Relaxed surfaces of CsSc2Zr2N5 (P21/m)

Miller indices refer to the conventional cell with roughly a = 5.7 Å, b = 3.3 Å, c = 17.2 Å, beta = 96.3°. A slab's termination, or an adsorbate's site, needn't be the most stable one. Unless it was free, the lattice is the bulk crystal's, which may come from another functional.

A (001) slab (2 Cs, 10 N, 4 Sc and 4 Zr atoms), relaxed in r2SCAN:
20
Lattice="3.2887 0 0 0 5.6012 0 0 0 30.6982" pbc="T T F"
Cs 2.467 4.998 8.174
N 0.822 0.427 10.346
N 2.467 3.285 10.402
Zr 2.467 1.386 11.296
Zr 0.822 4.162 11.388
N 0.822 2.32 12.78
N 2.467 5.137 12.807
Sc 0.822 0.463 14.053
Sc 2.467 3.257 14.069
N 0.822 4.192 15.346
N 2.467 1.409 15.352
Sc 0.822 2.344 16.629
Sc 2.467 5.138 16.645
N 0.822 0.464 17.891
N 2.467 3.281 17.918
Zr 2.467 1.439 19.31
Zr 0.822 4.215 19.402
N 0.822 2.316 20.296
N 2.467 5.174 20.352
Cs 0.822 0.603 22.524

A (111) slab (8 Cs, 40 N, 16 Sc and 16 Zr atoms), relaxed in r2SCAN with the first 40 atoms held:
80
Lattice="6.4953 0 0 0.2684 17.2443 0 0 0 30.7688" pbc="T T F"
N 1.651 2.888 12.69
N 4.911 2.911 12.703
Zr 1.879 13.288 13.132
Zr 5.105 13.379 13.139
Sc 3.27 1.449 13.351
Sc 6.512 1.466 13.351
Cs 1.763 7.383 13.733
N 0.221 12.159 13.842
N 3.516 12.204 13.881
N 1.631 0.001 14.003
N 4.864 -0.001 13.994
N 3.248 5.04 14.117
N 6.543 5.086 14.155
Cs 5 9.861 14.264
Sc 0.252 15.779 14.646
Sc 3.493 15.795 14.646
Zr 1.659 3.865 14.858
Zr 4.885 3.957 14.865
N 1.853 14.333 15.295
N 5.113 14.356 15.307
N 3.245 2.31 15.474
N 6.481 2.287 15.462
Zr 0.214 12.686 15.904
Zr 3.439 12.778 15.91
Sc 1.605 0.848 16.123
Sc 4.847 0.864 16.123
Cs 6.593 6.782 16.505
N 5.051 11.557 16.614
N 1.851 11.603 16.652
N 3.467 16.642 16.766
N 6.73 16.644 16.775
N 1.583 4.439 16.888
N 4.878 4.484 16.926
Cs 3.335 9.26 17.036
Sc 1.828 15.194 17.418
Sc 5.082 15.177 17.418
Zr 6.489 3.264 17.63
Zr 3.219 3.355 17.636
N 6.683 13.732 18.066
N 3.448 13.755 18.079
Cs 4.983 6.437 6.067
N 6.503 5.446 8.167
N 3.326 5.744 8.361
Zr 4.913 4.781 9.239
Zr 1.663 4.878 9.182
N 3.276 3.24 10.064
N 6.523 3.249 10.146
Cs 3.452 7.979 10.093
Sc 1.649 2.024 10.736
Sc 4.906 2.012 10.751
N 1.678 5.623 11.22
N 4.89 5.582 11.196
N 3.257 0.458 11.435
N 6.5 0.456 11.425
Zr 3.288 4.515 12.014
Zr 6.524 4.558 12.005
Sc 1.893 16.398 12.003
Sc 5.147 16.409 11.999
N 0.257 14.825 12.602
N 3.492 14.812 12.578
N 1.607 1.831 18.19
N 4.841 1.818 18.167
Sc 3.206 0.245 18.766
Sc 6.447 0.234 18.77
Zr 1.811 12.128 18.755
Zr 5.07 12.085 18.764
N 1.841 16.185 19.333
N 5.093 16.187 19.344
N 3.421 11.02 19.548
N 0.208 11.061 19.573
Sc 3.449 14.619 20.032
Sc 6.688 14.631 20.018
N 5.071 13.394 20.623
Cs 1.646 8.664 20.676
N 1.822 13.403 20.704
Zr 0.186 11.862 21.53
Zr 3.436 11.765 21.586
N 1.773 10.899 22.407
N 5.091 11.197 22.602
Cs 6.611 10.206 24.702

A (10-2) slab (10 Cs, 50 N, 20 Sc and 20 Zr atoms), relaxed in r2SCAN:
100
Lattice="3.2887 0 0 0 19.3862 0 0 0 39.8609" pbc="T T F"
N 2.467 5.485 8.283
Zr 0.822 4.346 8.599
N 2.467 2.561 8.995
Sc 0.822 1.175 9.213
Cs 0.822 10.6 9.197
N 2.467 18.919 9.376
Sc 0.822 17.494 9.509
N 2.467 15.873 9.584
N 2.467 12.937 9.74
Zr 0.822 14.343 9.724
Cs 2.467 6.963 10.451
N 0.822 4.469 10.749
Zr 2.467 3.212 11.158
N 0.822 1.357 11.351
Sc 2.467 19.213 11.522
N 0.822 17.582 11.665
N 0.822 14.441 11.814
Sc 2.467 16.067 11.829
Zr 2.467 12.659 11.895
N 0.822 11.397 12.119
N 2.467 2.977 13.306
Zr 0.822 1.702 13.568
N 2.467 19.31 13.756
Sc 0.822 17.781 13.92
N 2.467 16.114 14.004
Sc 0.822 14.524 14.14
Cs 0.822 7.5 14.178
Zr 0.822 11.188 14.24
N 2.467 12.949 14.188
N 2.467 9.894 14.553
N 0.822 1.61 15.742
Cs 2.467 4.112 15.787
Zr 2.467 0.31 16.06
N 0.822 17.855 16.104
Sc 2.467 16.264 16.237
N 0.822 14.662 16.343
Sc 2.467 13.053 16.488
N 0.822 11.51 16.598
Zr 2.467 9.765 16.691
N 0.822 8.472 16.923
N 2.467 0.001 18.142
Zr 0.822 18.087 18.368
N 2.467 16.355 18.479
Sc 0.822 14.802 18.628
N 2.467 13.191 18.74
Sc 0.822 11.597 18.871
Zr 0.822 8.228 19.015
N 2.467 10.012 18.99
Cs 0.822 4.473 19.209
N 2.467 6.926 19.344
N 0.822 18.003 20.517
Cs 2.467 1.07 20.652
Zr 2.467 16.701 20.846
N 0.822 14.917 20.871
Sc 2.467 13.333 20.99
N 0.822 11.738 21.121
Sc 2.467 10.127 21.233
N 0.822 8.574 21.382
Zr 2.467 6.842 21.493
N 0.822 5.542 21.719
N 2.467 16.457 22.938
Zr 0.822 15.165 23.17
N 2.467 13.419 23.263
Sc 0.822 11.876 23.373
N 2.467 10.267 23.518
Sc 0.822 8.665 23.624
Zr 0.822 5.232 23.801
N 2.467 7.074 23.756
Cs 0.822 1.431 24.074
N 2.467 3.933 24.119
N 0.822 15.035 25.308
Zr 2.467 13.741 25.621
Sc 2.467 10.405 25.721
N 0.822 11.98 25.672
Cs 2.467 17.429 25.683
Sc 2.467 7.148 25.941
N 0.822 8.815 25.857
N 0.822 5.619 26.105
Zr 2.467 3.841 26.293
N 0.822 2.566 26.555
N 2.467 13.532 27.742
Sc 0.822 8.862 28.032
N 2.467 10.488 28.047
Zr 0.822 12.27 27.966
N 2.467 7.347 28.196
Sc 0.822 5.716 28.339
N 2.467 4.186 28.51
Zr 0.822 2.331 28.703
N 2.467 1.074 29.112
Cs 0.822 17.966 29.41
Zr 2.467 10.586 30.137
N 0.822 11.992 30.121
N 0.822 9.057 30.277
Sc 2.467 7.435 30.352
N 0.822 6.01 30.485
Sc 2.467 4.368 30.648
Cs 2.467 14.329 30.664
N 0.822 2.982 30.866
Zr 2.467 1.197 31.262
N 0.822 0.058 31.578
